Relaxed structures from a DFT study of interstitial H at the (211) twin boundary in θ-CuAl2

They can include metastable forms and reference structures, such as a clean host or a free molecule. Learned potentials proposed many of the starting structures, and made any amorphous part.

A bicrystal and its third vector (Al96Cu48H), relaxed in r2SCAN:
145
Lattice="6.8402 -4.8015 0.001 1.689 9.603 -0.0121 -0.0186 -0.0321 28.1639" pbc="T T T"
Cu 1.473 2.077 0.714
Cu 2.317 6.877 0.714
Al 4.467 -0.747 1.032
Al 5.312 4.053 1.02
Al 5.983 -3.618 1.327
Al 6.827 1.185 1.317
Al 1.548 -0.37 1.504
Al 2.391 4.432 1.496
Al 3.81 1.881 1.706
Al 4.654 6.681 1.704
Cu 6.797 -1.252 1.834
Cu 7.642 3.549 1.824
Cu 5.331 0.294 3.061
Cu 6.176 5.096 3.06
Al 1.465 2.052 3.265
Al 2.309 6.852 3.264
Al 5.317 -2.188 3.723
Al 3.006 -0.575 3.695
Al 6.16 2.613 3.711
Al 3.851 4.225 3.684
Al 7.637 -0.094 4.029
Al 8.483 4.708 4.015
Cu 3.809 1.755 4.246
Cu 4.654 6.556 4.246
Cu 2.29 3.208 5.413
Cu 3.134 8.006 5.411
Al 5.301 0.218 5.616
Al 6.144 5.017 5.614
Al 7.637 2.361 5.945
Al 6.793 -2.44 5.958
Al 2.304 0.742 6.057
Al 3.153 5.542 6.062
Al 3.798 -1.897 6.373
Al 4.64 2.903 6.365
Cu 7.639 -0.114 6.587
Cu 8.482 4.686 6.571
Cu 6.134 1.359 7.74
Cu 5.283 -3.448 7.75
Al 2.278 3.134 7.972
Al 3.118 7.931 7.965
Al 3.782 0.496 8.295
Al 4.62 5.294 8.313
Al 6.118 -1.118 8.367
Al 6.961 3.682 8.358
Al 0.78 1.006 8.712
Al 1.631 5.798 8.725
Cu 3.77 -1.975 8.922
Cu 4.618 2.828 8.915
Cu 2.277 -0.529 10.116
Cu 3.12 4.266 10.133
Al 5.25 -3.499 10.28
Al 6.138 1.327 10.279
Al 0.778 3.397 10.569
Al 1.623 8.189 10.563
Al 3.152 1.795 10.753
Al 4.003 6.599 10.784
Al 4.657 -0.78 11.009
Al 5.432 3.988 11.058
Cu 0.752 0.904 11.271
Cu 1.635 5.723 11.298
Cu 6.055 -2.322 12.328
Cu 6.947 2.47 12.353
Al 2.389 -0.506 12.608
Al 3.06 4.07 12.719
Al 7.616 4.809 12.862
Al 6.943 -0.097 13.004
Al 4.697 1.696 13.046
Al 5.479 6.538 13.08
Al 1.432 1.949 13.373
Al 2.268 6.669 13.453
Cu 4.584 -0.719 13.649
Cu 5.383 4.061 13.632
H 3.037 8.243 13.785
Cu 6.179 -2.132 14.798
Cu 7.003 2.665 14.802
Al 3.194 0.736 15.111
Al 4.037 5.501 15.126
Al 1.668 3.558 15.422
Al 6.934 5.137 15.541
Al 6.1 0.315 15.583
Al 2.372 8.35 15.598
Al 3.855 -1.905 15.805
Al 4.688 2.883 15.796
Cu 0.853 1.192 15.901
Cu 1.688 5.985 15.927
Cu 2.33 -0.347 17.157
Cu 3.168 4.454 17.164
Al 6.188 -2.113 17.36
Al 7.019 2.694 17.37
Al 4.651 0.521 17.781
Al 2.336 2.132 17.805
Al 5.505 5.322 17.765
Al 3.193 6.919 17.844
Al 0.013 0.042 18.122
Al 0.857 4.828 18.119
Cu 3.85 -1.81 18.35
Cu 4.69 2.993 18.343
Cu 5.367 -3.263 19.52
Cu 6.213 1.539 19.51
Al 2.359 -0.274 19.723
Al 3.204 4.528 19.719
Al 0.866 2.383 20.043
Al 1.709 7.182 20.056
Al 5.353 -0.799 20.166
Al 6.194 4.005 20.155
Al 3.861 1.842 20.461
Al 4.709 6.645 20.463
Cu 0.021 0.057 20.672
Cu 0.863 4.855 20.675
Cu 2.373 3.388 21.842
Cu 3.219 8.193 21.844
Al 5.378 -3.193 22.078
Al 6.223 1.609 22.067
Al 3.882 -0.551 22.414
Al 4.723 4.251 22.405
Al 1.543 1.064 22.457
Al 2.389 5.864 22.456
Al 6.869 -1.062 22.825
Al 7.714 3.74 22.812
Cu 3.885 1.915 23.01
Cu 4.729 6.718 23.012
Cu 5.377 0.477 24.221
Cu 6.222 5.278 24.22
Al 2.389 3.438 24.377
Al 3.233 8.24 24.378
Al 6.873 -3.452 24.675
Al 7.719 1.35 24.661
Al 4.501 -1.849 24.876
Al 5.347 2.951 24.863
Al 3.051 0.749 25.146
Al 3.895 5.549 25.146
Cu 6.883 -0.97 25.378
Cu 7.727 3.831 25.367
Cu 1.565 2.282 26.429
Cu 2.41 7.083 26.429
Al 5.406 0.612 26.808
Al 6.251 5.412 26.81
Al 2.959 -1.78 27.149
Al 0.688 0.024 27.086
Al 3.803 3.021 27.137
Al 1.531 4.825 27.088
Al 7 2.765 27.445
Al 6.154 -2.037 27.455
Cu 3.063 0.648 27.71
Cu 3.908 5.449 27.709
